Relaxed structures from a DFT study of Co on Ga's site in InGaZnO4 (P2/m); Ga and Zn ordered in rows

They can include metastable forms, forms that only their symmetry keeps from distorting, and reference structures, such as a clean host or a free molecule. Many lattices were held, and may come from another functional. Learned potentials proposed many of the starting structures, and made any amorphous part.

A supercell with the defect (1 Co, 23 Ga, 24 In, 96 O and 24 Zn atoms, net moment 2 μB), relaxed in HSE06:
168
Lattice="-6.6269 -7.6318 8.5523 -6.6422 7.5823 -8.6074 -3.3892 -9.5682 -8.6349" pbc="T T T"
O -9.961 -1.989 -14.968
Ga -8.346 -2.931 -14.744
O -9.998 -0.065 -12.914
O -13.357 -5.811 -12.807
O -6.699 -5.785 -12.781
O -8.351 -2.932 -12.804
O -10.004 -5.778 -12.689
O -11.659 -2.93 -12.7
O -8.308 2.826 -12.677
In -11.678 -4.842 -11.691
In -8.361 -4.83 -11.677
In -10.009 -1.974 -11.731
In -6.69 -1.961 -11.674
In -8.335 0.896 -11.72
O -11.704 -6.756 -10.69
O -6.723 -3.873 -10.667
O -8.386 -1.01 -10.711
O -8.366 -6.731 -10.558
O -10.012 -3.87 -10.573
Zn -11.671 -6.739 -8.705
Zn -6.697 -3.85 -8.681
Zn -8.345 -0.998 -8.717
Ga -13.348 -9.624 -8.639
Ga -6.732 -9.599 -8.613
Ga -14.989 -6.75 -8.594
Ga -8.377 -6.735 -8.616
Zn -5.054 -6.71 -8.633
Ga -10.02 -3.873 -8.631
Ga -5.036 -0.996 -8.598
Ga -6.685 1.848 -8.604
Zn -6.648 7.56 -8.604
O -13.38 -7.742 -8.435
O -6.772 -7.717 -8.418
O -8.413 -4.85 -8.423
O -10.055 -1.99 -8.431
O -6.719 3.728 -8.39
O -9.971 -7.666 -8.32
O -11.616 -4.799 -8.324
O -4.984 -4.759 -8.306
O -6.642 -1.908 -8.308
O -8.286 0.93 -8.303
O -13.372 -9.637 -6.485
O -6.748 -9.608 -6.461
O -14.999 -6.754 -6.504
O -8.395 -6.742 -6.464
O -10.038 -3.882 -6.463
O -11.684 -1.031 -6.457
O -9.953 -9.555 -6.356
O -11.596 -6.691 -6.365
O -5 -6.649 -6.366
O -3.409 -3.856 -6.435
O -13.243 -3.826 -6.364
O -5.056 -1.011 -6.436
O -6.704 1.833 -6.432
O -8.358 4.677 -6.429
O -6.622 -3.805 -6.348
O -8.267 -0.96 -6.329
O -9.915 1.883 -6.324
O -4.917 4.752 -6.302
Ga -8.344 -10.533 -6.155
Ga -9.989 -7.671 -6.161
Co -3.354 -7.647 -6.192
Ga -11.634 -4.808 -6.162
Zn -11.666 -10.554 -6.091
Zn -5.039 -10.528 -6.078
Zn -13.311 -7.697 -6.106
Zn -6.685 -7.665 -6.081
Zn -8.335 -4.804 -6.073
Ga -5.009 -4.781 -6.142
Zn -9.982 -1.948 -6.064
Ga -6.657 -1.927 -6.133
Ga -8.303 0.918 -6.126
Zn -3.345 -1.92 -6.039
Zn -4.994 0.925 -6.035
Zn -6.643 3.77 -6.041
O -8.351 -10.539 -4.215
O -9.997 -7.674 -4.22
O -11.645 -4.817 -4.221
O -5.015 -4.785 -4.202
O -13.291 -1.952 -4.203
O -6.658 -1.94 -4.191
O -8.311 0.915 -4.182
O -9.995 -13.388 -4.089
O -11.641 -10.537 -4.105
O -13.28 -7.677 -4.123
O -6.664 -7.654 -4.097
O -8.305 -4.791 -4.088
O -9.958 -1.935 -4.075
O -3.313 -1.908 -4.054
O -11.604 0.916 -4.059
O -4.961 0.941 -4.049
In -11.668 -12.45 -3.089
In -8.355 -12.438 -3.077
In -10 -9.579 -3.105
In -6.684 -9.569 -3.094
In -11.646 -6.723 -3.103
In -8.33 -6.711 -3.092
In -5.014 -6.701 -3.127
In -13.294 -3.868 -3.101
In -9.978 -3.856 -3.088
In -6.663 -3.845 -3.073
In -3.344 -3.832 -3.07
In -11.627 -1.002 -3.059
In -8.309 -0.992 -3.073
In -4.992 -0.98 -3.059
In -6.641 1.873 -3.057
In -1.673 -0.966 -3.023
In -9.962 1.861 -3.048
In -3.319 1.886 -3.023
O -11.688 -14.371 -2.074
O -6.708 -11.484 -2.088
O -8.355 -8.63 -2.096
O -10.004 -5.776 -2.094
O -3.37 -5.775 -2.106
O -11.653 -2.928 -2.085
O -5.016 -2.902 -2.066
O -6.666 -0.046 -2.061
O -10 -11.477 -1.977
O -11.653 -8.628 -1.989
O -4.997 -8.593 -1.994
O -13.305 -5.779 -1.996
O -6.658 -5.755 -1.971
O -8.312 -2.898 -1.956
O -8.375 -14.35 -1.931
O -1.68 -2.88 -1.928
O -9.954 -0.044 -1.945
O -3.329 -0.022 -1.92
Zn -6.676 -11.455 -0.102
Zn -8.325 -8.609 -0.11
Zn -9.974 -5.764 -0.107
Zn -3.345 -5.745 -0.111
Zn -11.621 -2.921 -0.099
Zn -4.992 -2.892 -0.079
Zn -6.638 -0.034 -0.076
Ga -10.01 -11.473 -0.036
Ga -5.018 -8.601 -0.041
Ga -6.668 -5.759 -0.027
Ga -8.317 -2.91 -0.013
Ga -1.694 -2.891 0.015
O -8.395 -12.441 0.17
O -10.046 -9.591 0.161
O -11.697 -6.746 0.156
O -5.057 -6.726 0.175
O -6.707 -3.882 0.184
O -8.349 -1.03 0.196
O -1.735 -1.01 0.218
O -6.613 -9.517 0.267
O -8.266 -6.675 0.283
O -9.913 -3.832 0.289
O -3.29 -3.818 0.302
O -11.552 -0.986 0.282
O -4.939 -0.958 0.318
O -9.96 -15.268 0.406
O -8.248 -8.568 2.247
O -6.686 -5.771 2.157
O -8.334 -2.924 2.155
O -9.897 -5.725 2.253
O -4.917 -2.849 2.277
Zn -8.325 -12.401 2.5
Ga -6.634 -9.531 2.459
Ga -8.284 -6.689 2.459
Ga -9.931 -3.845 2.46
Ga -3.311 -3.823 2.488
Zn -4.984 -6.686 2.556
Zn -6.631 -3.839 2.556
O -8.295 -6.694 4.407
In -6.635 -5.735 5.541
O -6.661 -7.642 6.562
